Relaxed structures: Fm-3m Cu(100) on Pm-3m CuAu3(100)

5 cells of Cu(100) on 2 of CuAu3(100), with [031] along [011]; the film is strained by +0.2% and +0.2% in the plane and −0.2% along its normal. The learned potential PET-MAD placed the film on the substrate, for up to three pairs of terminations. DFT then relaxed up to 6 Å on each side of the interface, with the rest of the substrate held and the rest of the film rigid, and the same atoms of each slab alone.

The interface (Au18Cu41), relaxed in r2SCAN+rVV10:
59
Lattice="3.9988 3.9988 0 -3.9988 3.9988 0 0 0 35.84" pbc="T T F"
Au 0.001 1.996 6.656
Au -1.998 3.995 6.655
Au 2 3.995 6.655
Au 0.001 5.995 6.656
Cu 0 0.001 8.595
Cu 0 4 8.595
Au -2 5.996 8.637
Au 1.999 5.996 8.637
Au 0.001 1.999 10.626
Au -1.999 3.998 10.625
Au 2 3.998 10.625
Au 0.001 5.998 10.626
Cu -0.006 0.013 12.611
Au -1.959 2.043 12.615
Cu 0.005 3.987 12.615
Au -2.038 5.953 12.614
Au 0 6.003 14.409
Au 0.001 1.997 14.583
Au 1.996 4 14.63
Au -1.996 3.999 14.914
Au 1.456 5.838 16.723
Au -1.461 6.158 16.723
Cu -0.127 0.636 16.774
Cu 0.12 3.355 16.779
Cu 1.993 3.999 18.579
Cu 1.136 1.581 18.723
Cu -1.149 2.418 18.726
Cu -0.406 4.808 18.678
Cu 0.393 7.186 18.677
Cu -2.007 3.999 20.442
Cu 1.203 5.59 20.439
Cu -1.217 6.405 20.438
Cu -0.419 0.774 20.451
Cu 0.407 3.224 20.451
Cu 1.19 1.6 22.213
Cu -1.204 2.398 22.213
Cu 1.992 3.999 22.227
Cu -0.411 4.805 22.216
Cu 0.397 7.191 22.216
Cu -0.407 0.8 24.001
Cu 0.393 3.199 24.001
Cu -2.007 3.999 24.001
Cu 1.192 5.598 24.001
Cu -1.207 6.398 24.001
Cu 1.193 1.6 25.749
Cu -1.207 2.4 25.749
Cu 1.992 3.999 25.749
Cu -0.407 4.799 25.749
Cu 0.393 7.198 25.749
Cu -0.409 0.798 27.522
Cu 0.391 3.197 27.522
Cu -2.008 3.997 27.522
Cu 1.191 5.596 27.522
Cu -1.208 6.396 27.522
Cu 1.192 1.596 29.235
Cu -1.207 2.396 29.235
Cu 1.991 3.996 29.235
Cu -0.408 4.795 29.235
Cu 0.392 7.195 29.235

The strained slab of Fm-3m Cu(100) alone (Cu35), relaxed in r2SCAN+rVV10:
35
Lattice="3.9988 3.9988 0 -3.9988 3.9988 0 0 0 24" pbc="T T F"
Cu 1.189 1.599 6.735
Cu -1.209 2.4 6.735
Cu 1.989 3.999 6.734
Cu -0.411 4.799 6.735
Cu 0.39 7.198 6.735
Cu -0.41 0.8 8.456
Cu 0.39 3.2 8.456
Cu -2.01 3.999 8.456
Cu 1.19 5.598 8.456
Cu -1.21 6.399 8.456
Cu 1.189 1.6 10.231
Cu -1.21 2.4 10.231
Cu 1.989 3.999 10.231
Cu -0.41 4.799 10.231
Cu 0.39 7.198 10.231
Cu -0.41 0.801 12.002
Cu 0.39 3.2 12.002
Cu -2.009 4 12.002
Cu 1.19 5.599 12.002
Cu -1.21 6.399 12.002
Cu 1.19 1.601 13.75
Cu -1.209 2.4 13.75
Cu 1.99 4 13.75
Cu -0.409 4.8 13.75
Cu 0.39 7.199 13.75
Cu -0.411 0.798 15.523
Cu 0.388 3.198 15.523
Cu -2.011 3.997 15.523
Cu 1.188 5.597 15.523
Cu -1.211 6.397 15.523
Cu 1.189 1.597 17.236
Cu -1.21 2.397 17.236
Cu 1.989 3.997 17.236
Cu -0.41 4.796 17.236
Cu 0.389 7.196 17.236

The interface (Au18Cu41), relaxed in r2SCAN+rVV10:
59
Lattice="3.9988 3.9988 0 -3.9988 3.9988 0 0 0 35.84" pbc="T T F"
Au -1.997 5.995 6.59
Au 2.002 5.995 6.59
Cu 0.001 0.002 6.82
Cu 0.001 4 6.82
Au -0.002 2 8.648
Au -2 4 8.649
Au 1.999 4 8.649
Au -0.002 5.999 8.648
Cu -0.005 4.001 10.649
Cu 3.994 4.001 10.649
Au -1.999 2 10.668
Au 2 2 10.668
Au -0.007 1.988 12.655
Au -1.989 3.994 12.655
Au 1.985 4.005 12.656
Au 0.004 6.012 12.655
Cu -0.002 0.002 14.471
Cu -0.004 4 14.471
Au 1.998 2 14.694
Au -2.002 2.002 14.765
Au 0.037 1.424 16.686
Au -1.424 4.042 16.689
Au 1.419 3.96 16.685
Au -0.044 6.579 16.687
Cu 1.994 1.999 18.597
Cu -0.414 2.827 18.79
Cu -2.833 3.589 18.79
Cu 2.825 4.405 18.788
Cu 0.403 5.167 18.788
Cu 0.41 1.217 20.515
Cu 1.214 3.581 20.514
Cu -1.224 4.414 20.515
Cu 1.994 5.996 20.529
Cu -0.421 6.778 20.515
Cu 1.994 1.998 22.302
Cu -0.405 2.804 22.287
Cu -2.811 3.598 22.287
Cu 2.8 4.397 22.288
Cu 0.394 5.191 22.288
Cu 0.394 1.198 24.071
Cu 1.194 3.598 24.071
Cu -1.205 4.397 24.071
Cu 1.994 5.997 24.071
Cu -0.405 6.797 24.071
Cu 1.994 1.998 25.819
Cu -0.405 2.798 25.819
Cu -2.805 3.598 25.819
Cu 2.794 4.398 25.819
Cu 0.395 5.197 25.819
Cu 0.393 1.196 27.593
Cu 1.192 3.595 27.593
Cu -1.207 4.395 27.593
Cu 1.992 5.995 27.593
Cu -0.407 6.794 27.593
Cu 1.993 1.995 29.306
Cu -0.406 2.795 29.306
Cu -2.805 3.595 29.306
Cu 2.793 4.394 29.306
Cu 0.393 5.194 29.306
